Relaxed surfaces of Zr6O2N (P-31m)

Miller indices refer to the conventional cell with roughly a = 5.7 Å, c = 5.3 Å. A slab's termination, or an adsorbate's site, needn't be the most stable one. Unless it was free, the lattice is the bulk crystal's, which may come from another functional.

A (0001) slab (4 N, 8 O and 24 Zr atoms), relaxed in RPBE:
36
Lattice="5.7524 0 0 0 9.9634 0 0 0 25.4338" pbc="T T F"
O 2.943 1.595 7.882
N 2.861 4.983 7.874
O 5.706 6.715 7.867
Zr 2.016 3.302 8.703
Zr 4.728 5.057 8.709
Zr 1.85 6.561 8.73
Zr 1.978 0.05 8.881
Zr 4.776 1.639 8.873
Zr 4.821 8.287 8.894
Zr 3.858 0.016 11.431
Zr 0.951 1.612 11.408
Zr 3.819 3.324 11.374
Zr 0.991 4.972 11.366
Zr 3.822 6.635 11.376
Zr 0.939 8.342 11.405
O 2.895 1.662 12.718
O 5.734 3.32 12.716
N 2.873 4.987 12.696
O 5.738 6.646 12.687
O 2.891 8.299 12.747
N 0.003 9.958 12.738
Zr 1.925 3.369 14.026
Zr 4.771 4.965 14.002
Zr 1.937 6.604 14.029
Zr 1.885 0.009 14.068
Zr 4.81 1.658 14.06
Zr 4.806 8.31 14.058
Zr 3.808 6.658 16.539
Zr 3.853 3.342 16.56
Zr 0.898 4.932 16.553
Zr 0.861 1.679 16.731
Zr 1.026 8.384 16.704
Zr 3.901 9.888 16.725
O 5.686 3.387 17.552
O 2.923 8.231 17.566
N 0.015 9.962 17.56

A (0001) slab with H added as an adsorbate (1 H, 8 N, 16 O and 48 Zr atoms), relaxed in RPBE with the first 42 atoms held:
73
Lattice="5.7524 9.9634 0 -5.7524 9.9634 0 0 0 25.4338" pbc="T T F"
N 2.861 4.983 6.624
O -0.047 6.715 6.617
O -2.81 11.558 6.632
O 2.943 11.558 6.632
N 2.861 14.946 6.624
O -0.047 16.678 6.617
Zr -1.025 5.057 7.459
Zr 1.85 6.561 7.48
Zr -3.737 13.266 7.453
Zr 2.016 13.266 7.453
Zr -1.025 15.021 7.459
Zr 1.85 16.525 7.48
Zr -0.932 8.287 7.644
Zr -3.775 10.014 7.631
Zr 1.978 10.014 7.631
Zr -0.977 11.603 7.623
Zr 4.776 11.603 7.623
Zr -0.932 18.251 7.644
Zr 0.991 4.972 10.116
Zr -1.93 6.635 10.126
Zr 3.822 6.635 10.126
Zr -1.934 13.287 10.124
Zr 3.819 13.287 10.124
Zr 0.991 14.936 10.116
Zr -4.813 8.342 10.155
Zr 0.939 8.342 10.155
Zr -1.894 9.98 10.181
Zr 3.858 9.98 10.181
Zr -4.801 11.576 10.158
Zr 0.951 11.576 10.158
N -2.879 4.987 11.446
N 2.873 4.987 11.446
O -0.015 6.646 11.437
O -0.015 16.609 11.437
O -0.019 3.32 11.466
O -2.862 8.299 11.497
O 2.891 8.299 11.497
N -5.75 9.958 11.488
N 0.003 9.958 11.488
O -2.857 11.625 11.468
O 2.895 11.625 11.468
O -0.019 13.283 11.466
Zr -0.949 1.66 12.81
Zr 1.921 3.373 12.774
Zr -0.984 4.969 12.754
Zr 1.937 6.604 12.777
Zr -0.948 8.306 12.812
Zr -3.868 9.968 12.818
Zr 1.884 9.973 12.814
Zr -0.945 11.62 12.817
Zr 1.921 13.333 12.776
Zr -0.978 14.934 12.756
Zr 1.937 16.567 12.781
Zr -0.946 18.271 12.808
Zr -1.893 3.325 15.298
Zr 0.9 4.934 15.295
Zr -1.931 6.672 15.28
Zr 3.813 6.658 15.285
Zr -1.894 13.291 15.312
Zr 0.89 14.9 15.293
Zr -4.723 8.382 15.446
Zr 1.03 8.373 15.441
Zr 0.886 1.677 15.526
Zr -1.852 9.907 15.525
Zr 3.904 9.89 15.468
Zr 0.864 11.639 15.477
O -0.077 3.399 16.303
O -2.833 8.218 16.327
O 2.924 8.229 16.313
N 0.03 9.948 16.312
N -5.741 9.955 16.312
H -2.887 11.638 16.275
O -0.049 13.348 16.297

A (0001) slab with H added as an adsorbate (1 H, 8 N, 16 O and 48 Zr atoms), relaxed in RPBE with the first 42 atoms held:
73
Lattice="5.7524 9.9634 0 -5.7524 9.9634 0 0 0 25.4338" pbc="T T F"
N 2.861 4.983 6.624
O -0.047 6.715 6.617
O -2.81 11.558 6.632
O 2.943 11.558 6.632
N 2.861 14.946 6.624
O -0.047 16.678 6.617
Zr -1.025 5.057 7.459
Zr 1.85 6.561 7.48
Zr -3.737 13.266 7.453
Zr 2.016 13.266 7.453
Zr -1.025 15.021 7.459
Zr 1.85 16.525 7.48
Zr -0.932 8.287 7.644
Zr -3.775 10.014 7.631
Zr 1.978 10.014 7.631
Zr -0.977 11.603 7.623
Zr 4.776 11.603 7.623
Zr -0.932 18.251 7.644
Zr 0.991 4.972 10.116
Zr -1.93 6.635 10.126
Zr 3.822 6.635 10.126
Zr -1.934 13.287 10.124
Zr 3.819 13.287 10.124
Zr 0.991 14.936 10.116
Zr -4.813 8.342 10.155
Zr 0.939 8.342 10.155
Zr -1.894 9.98 10.181
Zr 3.858 9.98 10.181
Zr -4.801 11.576 10.158
Zr 0.951 11.576 10.158
N -2.879 4.987 11.446
N 2.873 4.987 11.446
O -0.015 6.646 11.437
O -0.015 16.609 11.437
O -0.019 3.32 11.466
O -2.862 8.299 11.497
O 2.891 8.299 11.497
N -5.75 9.958 11.488
N 0.003 9.958 11.488
O -2.857 11.625 11.468
O 2.895 11.625 11.468
O -0.019 13.283 11.466
Zr 1.925 3.375 12.736
Zr -0.946 1.661 12.811
Zr -0.981 4.973 12.756
Zr 1.937 6.605 12.792
Zr -0.95 8.308 12.813
Zr -3.864 9.975 12.831
Zr 1.887 9.968 12.822
Zr -0.941 11.611 12.804
Zr 1.911 13.34 12.764
Zr -0.986 14.937 12.75
Zr 1.936 16.57 12.786
Zr -0.942 18.276 12.809
Zr -1.932 3.347 15.271
Zr 0.933 4.866 15.32
Zr -1.955 6.667 15.295
Zr 3.836 6.666 15.284
Zr -1.891 13.289 15.349
Zr 0.889 14.904 15.3
Zr 0.872 1.722 15.544
Zr -4.726 8.409 15.453
Zr 1.032 8.352 15.457
Zr -1.832 9.871 15.458
Zr 3.901 9.887 15.479
Zr 0.865 11.628 15.476
O -0.209 3.39 16.316
O -2.836 8.231 16.325
O 2.933 8.222 16.323
N 0.033 9.945 16.307
N -5.735 9.988 16.317
H -3.636 13.307 16.3
O -0.045 13.345 16.302

A (0001) slab with H added as an adsorbate (1 H, 8 N, 16 O and 48 Zr atoms), relaxed in RPBE with the first 42 atoms held:
73
Lattice="5.7524 9.9634 0 -5.7524 9.9634 0 0 0 25.4338" pbc="T T F"
N 2.861 4.983 6.624
O -0.047 6.715 6.617
O -2.81 11.558 6.632
O 2.943 11.558 6.632
N 2.861 14.946 6.624
O -0.047 16.678 6.617
Zr -1.025 5.057 7.459
Zr 1.85 6.561 7.48
Zr -3.737 13.266 7.453
Zr 2.016 13.266 7.453
Zr -1.025 15.021 7.459
Zr 1.85 16.525 7.48
Zr -0.932 8.287 7.644
Zr -3.775 10.014 7.631
Zr 1.978 10.014 7.631
Zr -0.977 11.603 7.623
Zr 4.776 11.603 7.623
Zr -0.932 18.251 7.644
Zr 0.991 4.972 10.116
Zr -1.93 6.635 10.126
Zr 3.822 6.635 10.126
Zr -1.934 13.287 10.124
Zr 3.819 13.287 10.124
Zr 0.991 14.936 10.116
Zr -4.813 8.342 10.155
Zr 0.939 8.342 10.155
Zr -1.894 9.98 10.181
Zr 3.858 9.98 10.181
Zr -4.801 11.576 10.158
Zr 0.951 11.576 10.158
N -2.879 4.987 11.446
N 2.873 4.987 11.446
O -0.015 6.646 11.437
O -0.015 16.609 11.437
O -0.019 3.32 11.466
O -2.862 8.299 11.497
O 2.891 8.299 11.497
N -5.75 9.958 11.488
N 0.003 9.958 11.488
O -2.857 11.625 11.468
O 2.895 11.625 11.468
O -0.019 13.283 11.466
Zr -0.934 1.649 12.828
Zr 1.92 3.363 12.78
Zr -0.984 4.965 12.753
Zr 1.941 6.602 12.782
Zr -0.946 8.313 12.812
Zr -3.88 9.972 12.845
Zr 1.895 9.973 12.824
Zr -0.943 11.618 12.812
Zr 1.93 13.335 12.78
Zr -0.985 14.932 12.751
Zr 1.934 16.575 12.782
Zr -0.944 18.285 12.825
Zr -1.895 3.343 15.307
Zr 0.906 4.935 15.312
Zr -1.946 6.641 15.293
Zr 3.806 6.658 15.284
Zr -1.903 13.307 15.315
Zr 0.9 14.898 15.308
Zr 0.884 1.714 15.423
Zr -4.702 8.347 15.405
Zr 3.877 9.893 15.401
Zr 1.033 8.389 15.467
Zr -1.846 9.88 15.466
Zr 0.861 11.641 15.484
O -0.056 3.367 16.3
O -2.841 8.227 16.315
O 2.945 8.254 16.312
N 0.01 9.962 16.32
O -0.068 13.351 16.307
N -5.73 9.956 16.469
H 0.004 19.902 17.501
